Relaxed structures: P-3m1 SnS2(0001) on Pmn21 Cu2HgSiS4(010)

4 cells of SnS2(0001) on 1 of Cu2HgSiS4(010), with [1-100] along [001]; the film is strained by +3.4% and −1.5% in the plane and −0.6% along its normal. The learned potential PET-MAD placed the film on the substrate, for up to three pairs of terminations. DFT then relaxed up to 6 Å on each side of the interface, with the rest of the substrate held and the rest of the film rigid, and the same atoms of each slab alone.

The interface (16 Cu, 8 Hg, 64 S, 8 Si and 16 Sn atoms), relaxed in r2SCAN+rVV10:
112
Lattice="6.249 0 0 0 7.58 0 0 0 60.48" pbc="T T F"
S 5.369 1.705 6.965
S 5.364 5.898 6.956
S 2.037 0.006 7.595
Cu 3.298 1.817 7.729
Cu 3.294 5.772 7.722
Si 6.166 0.009 7.966
Hg 6.185 3.809 8.142
S 2.499 3.794 8.358
Hg 3.177 0.004 10.053
S 5.726 0.001 10.09
Si 3.098 3.795 10.416
S 5.227 3.791 10.574
Cu 0.001 1.874 11.273
Cu 0.004 5.706 11.27
S 2.275 2.069 11.383
S 2.279 5.523 11.383
S 5.402 1.689 13.408
S 5.402 5.891 13.408
Cu 3.132 1.909 13.505
Cu 3.132 5.671 13.505
S 2.106 0 14.236
Si 6.225 0 14.433
Hg 0.042 3.79 14.617
S 2.578 3.79 14.686
S 5.702 0 16.515
Hg 3.166 0 16.584
Si 3.1 3.79 16.768
S 5.23 3.79 16.965
Cu 0.008 1.881 17.696
Cu 0.008 5.699 17.696
S 2.277 2.101 17.793
S 2.277 5.479 17.793
S 5.402 1.689 19.828
S 5.402 5.891 19.828
Cu 3.132 1.909 19.925
Cu 3.132 5.671 19.925
S 2.106 0 20.656
Si 6.225 0 20.853
Hg 0.042 3.79 21.037
S 2.578 3.79 21.106
S 5.702 0 22.934
Hg 3.166 0 23.004
Si 3.1 3.79 23.188
S 5.23 3.79 23.385
Cu 0.008 1.881 24.116
Cu 0.008 5.699 24.116
S 2.277 2.101 24.213
S 2.277 5.479 24.213
S 5.438 1.683 26.282
Cu 3.179 1.887 26.321
Cu 3.179 5.686 26.322
S 5.438 5.891 26.281
S 2.124 7.577 27.014
Si 0.013 7.577 27.319
S 2.622 3.787 27.417
Hg 0.096 3.788 27.486
Hg 3.201 7.574 29.336
S 5.736 7.574 29.437
Si 3.095 3.784 29.506
S 5.245 3.784 29.808
S 2.321 2.072 30.469
S 2.321 5.496 30.47
Cu 0.054 1.926 30.619
Cu 0.054 5.641 30.618
S 6.107 1.866 32.919
S 6.107 5.696 32.919
S 3.035 7.571 33.01
S 3.06 3.78 33.05
Sn 0.93 3.78 34.417
Sn 0.929 7.57 34.421
Sn 4.028 1.881 34.48
Sn 4.028 5.68 34.479
S 1.911 1.881 35.895
S 5.12 3.78 35.896
S 1.911 5.679 35.895
S 5.097 7.57 35.9
S 6.076 1.885 38.888
S 2.951 3.78 38.888
S 6.076 5.675 38.888
S 2.951 7.57 38.888
Sn 3.994 1.885 40.341
Sn 0.869 3.78 40.341
Sn 3.994 5.676 40.341
Sn 0.869 7.571 40.341
S 1.911 1.885 41.794
S 5.036 3.78 41.794
S 1.911 5.675 41.794
S 5.036 7.57 41.794
S 6.076 1.885 44.781
S 2.951 3.78 44.781
S 6.076 5.675 44.781
S 2.951 7.57 44.781
Sn 3.994 1.885 46.234
Sn 0.869 3.78 46.234
Sn 3.994 5.676 46.234
Sn 0.869 7.571 46.234
S 1.911 1.885 47.687
S 5.036 3.78 47.687
S 1.911 5.675 47.687
S 5.036 7.57 47.687
S 6.039 1.89 50.668
S 2.915 3.785 50.668
S 6.039 5.68 50.668
S 2.915 7.575 50.668
Sn 3.957 1.891 52.12
Sn 0.832 3.786 52.12
Sn 3.957 5.681 52.12
Sn 0.832 7.576 52.12
S 1.873 1.891 53.573
S 4.997 3.786 53.573
S 1.873 5.681 53.573
S 4.997 7.576 53.573

The strained slab of P-3m1 SnS2(0001) alone (32 S and 16 Sn atoms), relaxed in r2SCAN+rVV10:
48
Lattice="6.249 0 0 0 7.58 0 0 0 33.6" pbc="T T F"
S 6.111 1.883 6.514
S 2.987 3.779 6.516
S 6.112 5.671 6.514
S 2.987 7.569 6.515
Sn 4.029 1.884 7.966
Sn 0.905 3.777 7.967
Sn 4.029 5.674 7.966
Sn 0.905 7.567 7.966
S 1.945 1.882 9.418
S 5.07 3.779 9.418
S 1.946 5.673 9.418
S 5.07 7.569 9.417
S 6.073 1.881 12.401
S 2.948 3.776 12.401
S 6.073 5.671 12.401
S 2.948 7.566 12.401
Sn 3.991 1.882 13.854
Sn 0.866 3.777 13.854
Sn 3.991 5.672 13.854
Sn 0.866 7.567 13.854
S 1.908 1.881 15.306
S 5.033 3.776 15.306
S 1.908 5.671 15.306
S 5.033 7.566 15.306
S 6.073 1.881 18.294
S 2.948 3.776 18.294
S 6.073 5.671 18.294
S 2.948 7.566 18.294
Sn 3.991 1.882 19.747
Sn 0.866 3.777 19.747
Sn 3.991 5.672 19.747
Sn 0.866 7.567 19.747
S 1.908 1.881 21.199
S 5.033 3.776 21.199
S 1.908 5.671 21.199
S 5.033 7.566 21.199
S 6.037 1.886 24.181
S 2.912 3.781 24.181
S 6.037 5.676 24.181
S 2.912 7.571 24.181
Sn 3.954 1.887 25.633
Sn 0.83 3.782 25.633
Sn 3.954 5.677 25.633
Sn 0.83 7.572 25.633
S 1.87 1.887 27.085
S 4.994 3.782 27.085
S 1.87 5.677 27.085
S 4.994 7.572 27.085
